Relaxed structures from a DFT study of H in place of O at the 180° domain wall on (100) in polar orthorhombic (Pca21) HfO2

They can include metastable forms and reference structures, such as a clean host or a free molecule. Learned potentials proposed many of the starting structures, and made any amorphous part.

The defect with the wall at one place (HHf64O127, charge +1), relaxed in r2SCAN+rVV10:
192
Lattice="5.0433 5.0175 0 -5.0433 5.0175 0 -0.0796 -0.0986 41.7542" pbc="T T T"
Hf 0.084 4.923 0.165
Hf 0.084 9.94 0.165
O -2.806 5.772 0.61
O 2.237 5.772 0.61
O -1.255 3.4 1.257
O -1.255 8.418 1.257
O 1.265 3.589 1.364
O 1.265 8.606 1.364
O -0.487 0.782 1.947
O -0.487 5.8 1.947
Hf -2.419 4.884 2.429
Hf 2.624 4.884 2.429
Hf 0.053 2.561 2.769
Hf 0.053 7.578 2.769
O -3.099 6.618 3.247
O 1.945 6.619 3.247
O -1.185 3.937 3.853
O 3.858 3.937 3.853
O -3.713 3.923 3.984
O 1.33 3.923 3.984
O -0.609 1.583 4.533
O -0.609 6.601 4.533
Hf -2.453 2.558 5.029
Hf -2.453 7.575 5.029
Hf 0.069 4.885 5.377
Hf 0.069 9.903 5.377
O -3.136 5.869 5.894
O 1.907 5.868 5.894
O -1.196 3.518 6.448
O -1.196 8.535 6.448
O 1.327 3.52 6.604
O 1.327 8.537 6.604
O -0.617 0.849 7.15
O -0.617 5.867 7.15
Hf -2.456 4.894 7.643
Hf 2.588 4.894 7.643
Hf 0.061 2.562 7.986
Hf 0.061 7.58 7.986
O -3.145 6.598 8.52
O 1.899 6.598 8.519
O -1.2 3.931 9.06
O 3.844 3.931 9.06
O -3.721 3.935 9.221
O 1.322 3.935 9.221
O -0.625 1.586 9.768
O -0.625 6.604 9.768
Hf -2.461 2.562 10.255
Hf -2.461 7.58 10.255
Hf 0.058 4.893 10.598
Hf 0.058 9.912 10.597
O -3.152 5.879 11.14
O 1.891 5.878 11.139
O -1.205 3.531 11.677
O -1.205 8.55 11.676
O 1.317 3.522 11.837
O 1.317 8.541 11.836
O -0.627 0.858 12.39
O -0.628 5.876 12.39
Hf -2.467 4.902 12.867
Hf 2.576 4.903 12.867
Hf 0.054 2.569 13.212
Hf 0.054 7.59 13.209
O -3.151 6.605 13.76
O 1.892 6.609 13.756
O -1.209 3.934 14.293
O 3.835 3.935 14.293
O 1.313 3.948 14.444
O -3.734 3.952 14.45
O -0.623 1.595 15.028
O -0.627 6.617 15.019
Hf -2.47 2.569 15.48
Hf 2.577 2.571 15.475
Hf 0.051 4.901 15.818
Hf 0.051 9.91 15.831
O -3.156 5.88 16.386
O 1.893 5.879 16.369
O -1.204 3.541 16.91
O -1.216 8.571 16.911
O 1.317 3.52 17.026
O 1.319 8.532 17.036
O -0.595 0.843 17.715
O -0.599 5.835 17.673
Hf -2.484 4.889 18.091
Hf 2.542 4.919 18.109
Hf 0.115 2.589 18.389
Hf 0.057 7.598 18.419
O -3.016 6.685 18.938
O 1.992 6.679 18.951
O 3.745 3.875 19.529
O -1.293 3.718 19.555
O -3.823 4.102 19.61
O 1.211 4.06 19.615
H -0.047 1.642 20.228
O -0.249 6.746 20.288
Hf -2.626 2.592 20.733
Hf 2.569 2.552 20.711
Hf -0.144 4.86 21.039
Hf -0.109 9.843 21.074
O -2.202 5.706 21.464
O 2.999 5.812 21.45
O 1.21 3.387 22.092
O 1.167 8.432 22.133
O -1.328 3.519 22.225
O -1.313 8.564 22.239
O 0.505 0.803 22.743
O 0.54 5.8 22.748
Hf -2.645 4.855 23.326
Hf 2.403 4.859 23.304
Hf -0.09 2.535 23.653
Hf -0.095 7.529 23.681
O -1.955 6.579 24.1
O 3.076 6.581 24.108
O -3.9 3.91 24.702
O 1.154 3.916 24.695
O -1.366 3.891 24.839
O 3.674 3.887 24.841
O 0.584 1.542 25.364
O 0.58 6.558 25.378
Hf -2.625 2.532 25.927
Hf 2.412 2.535 25.927
Hf -0.111 4.856 26.274
Hf -0.112 9.879 26.271
O -1.948 5.838 26.74
O 3.096 5.839 26.745
O 1.149 3.482 27.301
O 1.149 8.501 27.3
O -1.372 3.495 27.459
O -1.373 8.514 27.46
O 0.575 0.827 27.992
O 0.574 5.842 27.995
Hf -2.636 4.862 28.54
Hf 2.409 4.861 28.543
Hf -0.116 2.527 28.885
Hf -0.115 7.545 28.883
O -1.953 6.572 29.366
O 3.091 6.572 29.368
O -3.901 3.906 29.914
O 1.143 3.906 29.915
O -1.378 3.9 30.076
O 3.666 3.899 30.077
O 0.57 1.55 30.613
O 0.57 6.569 30.613
Hf -2.641 2.537 31.154
Hf 2.403 2.537 31.154
Hf -0.122 4.869 31.496
Hf -0.122 9.886 31.496
O -1.958 5.845 31.986
O 3.085 5.845 31.986
O 1.137 3.496 32.532
O 1.137 8.514 32.532
O -1.385 3.499 32.693
O -1.385 8.517 32.693
O 0.561 0.833 33.234
O 0.561 5.851 33.234
Hf -2.646 4.869 33.766
Hf 2.397 4.869 33.766
Hf -0.129 2.536 34.108
Hf -0.129 7.554 34.109
O -1.968 6.581 34.604
O 3.076 6.581 34.604
O -3.913 3.911 35.149
O 1.131 3.911 35.149
O -1.39 3.913 35.306
O 3.654 3.913 35.306
O 0.55 1.562 35.86
O 0.55 6.58 35.86
Hf -2.655 2.545 36.375
Hf 2.388 2.546 36.375
Hf -0.133 4.873 36.722
Hf 4.91 4.873 36.722
O -1.977 5.848 37.221
O 3.067 5.848 37.221
O 1.126 3.508 37.77
O 1.126 8.526 37.77
O -1.402 3.493 37.901
O -1.402 8.511 37.901
O 0.512 0.812 38.506
O 0.513 5.83 38.506
Hf -2.64 4.87 38.982
Hf 2.403 4.87 38.982
Hf -0.167 2.547 39.322
Hf -0.168 7.564 39.322
O -2.099 6.648 39.807
O 2.944 6.648 39.807
O -3.852 3.842 40.389
O 1.191 3.842 40.389
O -1.332 4.03 40.496
O 3.711 4.03 40.496
O 0.221 1.658 41.143
O 0.221 6.676 41.143
Hf -2.671 2.508 41.587
Hf 2.372 2.508 41.587

The defect with the wall at one place (HHf64O127, charge +1), relaxed in r2SCAN+rVV10:
192
Lattice="5.0433 5.0175 0 -5.0433 5.0175 0 -0.0796 -0.0986 41.7542" pbc="T T T"
Hf -4.944 4.927 0.161
Hf 0.099 4.926 0.161
O -2.789 5.777 0.608
O 2.254 5.777 0.608
O -1.237 3.404 1.254
O -1.237 8.421 1.254
O 1.282 3.593 1.361
O 1.282 8.61 1.361
O -0.469 0.785 1.944
O -0.469 5.803 1.944
Hf -2.399 4.886 2.425
Hf 2.644 4.886 2.425
Hf 0.074 2.563 2.765
Hf 0.073 7.581 2.765
O -3.078 6.621 3.245
O 1.966 6.621 3.244
O -1.163 3.939 3.849
O 3.88 3.939 3.849
O -3.69 3.925 3.98
O 1.353 3.925 3.98
O -0.586 1.584 4.53
O -0.586 6.602 4.53
Hf -2.43 2.559 5.025
Hf -2.429 7.576 5.025
Hf 0.094 4.887 5.372
Hf 0.094 9.904 5.372
O -3.11 5.869 5.891
O 1.933 5.869 5.891
O -1.169 3.518 6.443
O -1.169 8.535 6.444
O 1.354 3.52 6.6
O 1.354 8.537 6.6
O -0.59 0.849 7.146
O -0.59 5.867 7.146
Hf -2.427 4.893 7.638
Hf 2.616 4.893 7.638
Hf 0.09 2.561 7.981
Hf 0.09 7.579 7.981
O -3.116 6.596 8.517
O 1.928 6.596 8.516
O -1.169 3.93 9.055
O 3.874 3.93 9.056
O -3.69 3.933 9.217
O 1.353 3.933 9.217
O -0.594 1.584 9.763
O -0.594 6.601 9.763
Hf -2.429 2.559 10.25
Hf -2.429 7.577 10.251
Hf -4.952 4.892 10.592
Hf 0.091 4.892 10.592
O -3.119 5.877 11.137
O 1.925 5.876 11.137
O -1.169 3.527 11.669
O -1.169 8.545 11.672
O 1.353 3.519 11.834
O 1.354 8.539 11.834
O -0.594 0.854 12.384
O -0.594 5.874 12.382
Hf -2.428 4.896 12.862
Hf 2.613 4.897 12.864
Hf 0.091 2.563 13.206
Hf 0.09 7.587 13.202
O -3.116 6.596 13.759
O 1.923 6.599 13.755
O -1.169 3.927 14.28
O 3.874 3.932 14.294
O 1.354 3.936 14.445
O -3.693 3.941 14.456
O -0.588 1.583 15.014
O -0.595 6.61 15
Hf -2.431 2.559 15.477
Hf -2.426 7.576 15.471
Hf -4.95 4.887 15.831
Hf 0.091 4.904 15.805
O -3.122 5.881 16.392
O 1.931 5.875 16.373
O -1.163 3.538 16.881
O -1.17 8.545 16.921
O 1.357 3.524 17.04
O 1.358 8.535 17.068
O -0.587 5.855 17.63
O -0.595 0.857 17.67
Hf -2.426 4.881 18.106
Hf 2.61 4.906 18.109
Hf 0.132 2.593 18.365
Hf 0.086 7.582 18.444
O -3.16 6.577 18.995
O 1.942 6.603 18.989
O -1.166 3.802 19.512
O 3.872 3.954 19.55
O 1.341 3.915 19.646
O -3.701 3.932 19.666
H -0.613 1.553 20.248
O -0.605 6.587 20.225
Hf -2.497 2.583 20.747
Hf -2.446 7.564 20.733
Hf 0.095 4.874 21.061
Hf 0.082 9.834 21.114
O 1.975 5.82 21.53
O -3.127 5.832 21.559
O -1.194 3.514 22.096
O -1.191 8.527 22.148
O 1.328 3.488 22.231
O 1.305 8.498 22.224
O -0.52 0.83 22.824
O -0.482 5.79 22.888
Hf -2.441 4.898 23.349
Hf 2.579 4.891 23.345
Hf 0.113 2.58 23.674
Hf 0.094 7.568 23.698
O -2.787 6.737 24.047
O 2.202 6.734 24.042
O -1.289 3.786 24.78
O 3.754 3.811 24.787
O -3.814 4.128 24.775
O 1.228 4.125 24.791
O 0.242 1.7 25.507
O 0.216 6.729 25.541
Hf -2.679 2.566 25.951
Hf 2.374 2.568 25.956
Hf -0.13 4.881 26.29
Hf 4.919 4.888 26.282
O -2.087 5.797 26.676
O 2.962 5.806 26.674
O 1.138 3.473 27.347
O 1.139 8.494 27.345
O -1.385 3.524 27.451
O -1.384 8.544 27.453
O 0.512 0.809 28.028
O 0.513 5.822 28.031
Hf -2.662 4.87 28.545
Hf 2.383 4.87 28.544
Hf -0.134 2.545 28.889
Hf -0.134 7.563 28.887
O -1.99 6.598 29.342
O 3.053 6.597 29.343
O -3.914 3.923 29.932
O 1.13 3.924 29.933
O -1.392 3.913 30.074
O 3.651 3.912 30.074
O 0.545 1.571 30.621
O 0.544 6.59 30.621
Hf -2.655 2.549 31.153
Hf 2.389 2.549 31.153
Hf -0.131 4.878 31.498
Hf 4.912 4.878 31.498
O -1.974 5.852 31.978
O 3.069 5.852 31.978
O 1.131 3.503 32.538
O 1.131 8.521 32.538
O -1.391 3.508 32.691
O -1.391 8.526 32.691
O 0.551 0.839 33.236
O 0.552 5.856 33.236
Hf -2.65 4.878 33.764
Hf 2.393 4.878 33.764
Hf -0.131 2.546 34.108
Hf -0.131 7.564 34.108
O -1.971 6.59 34.6
O 3.073 6.59 34.6
O -3.911 3.92 35.151
O 1.132 3.92 35.151
O -1.388 3.922 35.303
O 3.655 3.922 35.303
O 0.551 1.571 35.859
O 0.551 6.589 35.859
Hf -2.652 2.552 36.373
Hf 2.392 2.552 36.373
Hf -0.127 4.88 36.72
Hf 4.916 4.88 36.72
O -1.971 5.854 37.218
O 3.072 5.854 37.218
O 1.134 3.514 37.769
O 1.134 8.532 37.769
O -1.393 3.499 37.898
O -1.393 8.517 37.898
O 0.521 0.818 38.504
O 0.521 5.835 38.504
Hf -2.63 4.876 38.979
Hf 2.413 4.876 38.979
Hf -0.157 2.553 39.32
Hf -0.157 7.57 39.32
O -2.087 6.653 39.803
O 2.956 6.653 39.803
O -3.839 3.846 40.387
O 1.205 3.846 40.387
O -1.319 4.035 40.494
O 3.724 4.035 40.494
O 0.234 1.662 41.14
O 0.234 6.68 41.14
Hf -2.655 2.513 41.584
Hf 2.388 2.513 41.584

The defect with the wall at one place (HHf64O127, charge +1), relaxed in r2SCAN+rVV10:
192
Lattice="5.0433 5.0175 0 -5.0433 5.0175 0 -0.0796 -0.0986 41.7542" pbc="T T T"
Hf -4.944 4.929 0.161
Hf 0.099 4.929 0.161
O -2.79 5.779 0.608
O 2.253 5.779 0.608
O -1.238 3.405 1.254
O -1.238 8.423 1.254
O 1.282 3.595 1.361
O 1.282 8.612 1.361
O -0.47 0.787 1.945
O -0.47 5.804 1.945
Hf -2.399 4.887 2.426
Hf 2.644 4.887 2.426
Hf 0.073 2.564 2.766
Hf 0.073 7.582 2.766
O -3.079 6.621 3.245
O 1.965 6.621 3.245
O -1.163 3.939 3.85
O 3.88 3.939 3.85
O -3.69 3.924 3.981
O 1.353 3.925 3.981
O -0.586 1.584 4.53
O -0.586 6.602 4.53
Hf -2.43 2.558 5.026
Hf -2.43 7.576 5.026
Hf 0.094 4.886 5.373
Hf 0.094 9.904 5.373
O -3.11 5.868 5.892
O 1.933 5.868 5.892
O -1.169 3.517 6.444
O -1.169 8.534 6.444
O 1.354 3.519 6.601
O 1.354 8.537 6.601
O -0.59 0.848 7.147
O -0.59 5.866 7.147
Hf -2.427 4.891 7.64
Hf 2.616 4.891 7.639
Hf 0.091 2.56 7.982
Hf 0.091 7.577 7.982
O -3.116 6.594 8.518
O 1.928 6.594 8.517
O -1.169 3.927 9.056
O 3.874 3.927 9.057
O -3.69 3.93 9.219
O 1.354 3.93 9.218
O -0.594 1.581 9.764
O -0.594 6.598 9.765
Hf -2.428 2.556 10.252
Hf -2.429 7.574 10.252
Hf -4.952 4.889 10.593
Hf 0.091 4.889 10.594
O -3.119 5.873 11.139
O 1.926 5.872 11.139
O -1.168 3.524 11.671
O -1.169 8.542 11.674
O 1.353 3.516 11.836
O 1.354 8.536 11.836
O -0.594 0.85 12.385
O -0.594 5.871 12.383
Hf -2.428 4.892 12.864
Hf 2.614 4.893 12.866
Hf 0.091 2.559 13.207
Hf 0.09 7.583 13.204
O -3.117 6.591 13.761
O 1.923 6.594 13.757
O -1.169 3.922 14.282
O 3.874 3.927 14.296
O 1.354 3.931 14.447
O -3.693 3.935 14.458
O -0.588 1.578 15.014
O -0.596 6.605 15
Hf -2.431 2.553 15.479
Hf -2.427 7.57 15.473
Hf -4.951 4.883 15.833
Hf 0.091 4.899 15.806
O -3.123 5.876 16.393
O 1.929 5.87 16.376
O -1.164 3.532 16.882
O -1.17 8.538 16.923
O 1.356 3.519 17.045
O 1.358 8.53 17.073
O -0.59 5.85 17.625
O -0.598 0.853 17.668
Hf -2.425 4.877 18.108
Hf 2.608 4.899 18.112
Hf 0.128 2.586 18.369
Hf 0.083 7.575 18.445
O -3.168 6.568 18.999
O 1.938 6.593 18.996
O -1.169 3.798 19.513
O 3.871 3.951 19.553
O -3.702 3.923 19.675
O 1.339 3.907 19.657
H -0.625 1.537 20.23
O -0.621 6.572 20.206
Hf -2.451 7.555 20.735
Hf -2.499 2.575 20.752
Hf 0.087 4.871 21.067
Hf 0.078 9.827 21.117
O 1.936 5.84 21.558
O -3.159 5.85 21.578
O -1.185 3.487 22.097
O -1.181 8.496 22.147
O 1.335 3.504 22.261
O 1.317 8.515 22.253
O -0.61 0.853 22.769
O -0.585 5.828 22.837
Hf -2.438 4.88 23.359
Hf 2.59 4.867 23.354
Hf 0.087 2.548 23.694
Hf 0.073 7.543 23.722
O -3.084 6.616 24.154
O 1.951 6.615 24.151
O -1.19 3.894 24.729
O 3.852 3.904 24.736
O -3.716 3.938 24.837
O 1.325 3.936 24.846
O -0.495 1.603 25.483
O -0.501 6.627 25.51
Hf -2.449 2.536 25.958
Hf -2.455 7.557 25.968
Hf -4.929 4.854 26.292
Hf 0.115 4.851 26.297
O -2.822 5.709 26.656
O 2.227 5.709 26.656
O 1.232 3.298 27.406
O -1.286 3.63 27.396
O 1.234 8.315 27.4
O -1.287 8.649 27.4
O 0.234 0.7 28.141
O 0.241 5.715 28.145
Hf -2.676 4.861 28.563
Hf 2.37 4.864 28.565
Hf -0.126 2.539 28.899
Hf -0.124 7.556 28.896
O -2.08 6.642 29.289
O 2.963 6.644 29.292
O -3.903 3.951 29.961
O 1.141 3.951 29.963
O -1.382 3.902 30.068
O 3.661 3.901 30.069
O 0.515 1.603 30.647
O 0.515 6.621 30.647
Hf -2.66 2.559 31.156
Hf 2.384 2.559 31.155
Hf -0.131 4.882 31.498
Hf 4.911 4.882 31.499
O -1.989 5.848 31.959
O 3.054 5.849 31.958
O 1.132 3.506 32.549
O 1.132 8.524 32.549
O -1.39 3.515 32.689
O -1.39 8.533 32.689
O 0.543 0.839 33.24
O 0.544 5.857 33.24
Hf -2.653 4.883 33.763
Hf 2.391 4.882 33.763
Hf -0.131 2.553 34.109
Hf -0.131 7.57 34.109
O -1.976 6.598 34.594
O 3.068 6.598 34.594
O -3.911 3.927 35.154
O 1.133 3.927 35.154
O -1.389 3.927 35.302
O 3.655 3.927 35.302
O 0.548 1.579 35.86
O 0.548 6.596 35.86
Hf -2.652 2.557 36.372
Hf 2.391 2.557 36.372
Hf -0.128 4.884 36.72
Hf 4.915 4.884 36.72
O -1.973 5.858 37.216
O 3.07 5.858 37.216
O 1.133 3.518 37.77
O 1.133 8.535 37.77
O -1.394 3.503 37.898
O -1.394 8.521 37.898
O 0.52 0.821 38.504
O 0.52 5.838 38.504
Hf -2.631 4.879 38.979
Hf 2.412 4.879 38.979
Hf -0.157 2.557 39.32
Hf -0.157 7.574 39.32
O -2.088 6.656 39.803
O 2.956 6.656 39.803
O -3.839 3.849 40.388
O 1.204 3.849 40.388
O -1.32 4.038 40.494
O 3.724 4.038 40.494
O 0.234 1.665 41.14
O 0.233 6.683 41.14
Hf -2.656 2.515 41.584
Hf 2.387 2.515 41.584
